Relaxed crystal structures

Ti6C3O2 (C2/m), relaxed in r2SCAN:
{"group": "C2/m", "cell": {"a": 5.267, "b": 9.107, "c": 5.247, "beta": 109.56}, "sites": [["Ti", "4i", 0.2456, 0, 0.7706], ["Ti", "8j", 0.2406, 0.1725, 0.238], ["C", "2a", 0, 0, 0], ["C", "4g", 0, 0.334, 0], ["O", "4h", 0, 0.1661, 0.5]]}

Ti3SiO (Cmcm), relaxed in r2SCAN:
{"group": "Cmcm", "cell": {"a": 3.15, "b": 10.365, "c": 7.94}, "sites": [["Ti", "4c", 0, 0.05, 0.25], ["Ti", "8f", 0, 0.3618, 0.0512], ["Si", "4c", 0, 0.7412, 0.25], ["O", "4a", 0, 0, 0]]}

Ti3HSiO (Cmcm), relaxed in r2SCAN:
{"group": "Cmcm", "cell": {"a": 3.154, "b": 10.654, "c": 7.935}, "sites": [["Ti", "4c", 0, 0.0569, 0.25], ["Ti", "8f", 0, 0.3593, 0.0499], ["Si", "4c", 0, 0.7401, 0.25], ["O", "4a", 0, 0, 0], ["H", "4c", 0, 0.4565, 0.25]]}

Ti3InO (Cmcm), relaxed in r2SCAN:
{"group": "Cmcm", "cell": {"a": 3.055, "b": 11.085, "c": 8.784}, "sites": [["Ti", "4c", 0, 0.0227, 0.25], ["Ti", "8f", 0, 0.3786, 0.0228], ["In", "4c", 0, 0.749, 0.25], ["O", "4a", 0, 0, 0]]}

Ti4NiC2 (I4/mmm), relaxed in r2SCAN:
{"group": "I4/mmm", "cell": {"a": 3.044, "c": 18.762}, "sites": [["Ni", "2a", 0, 0, 0], ["Ti", "4e", 0, 0, 0.4203], ["Ti", "4e", 0, 0, 0.1962], ["C", "4e", 0, 0, 0.3098]]}
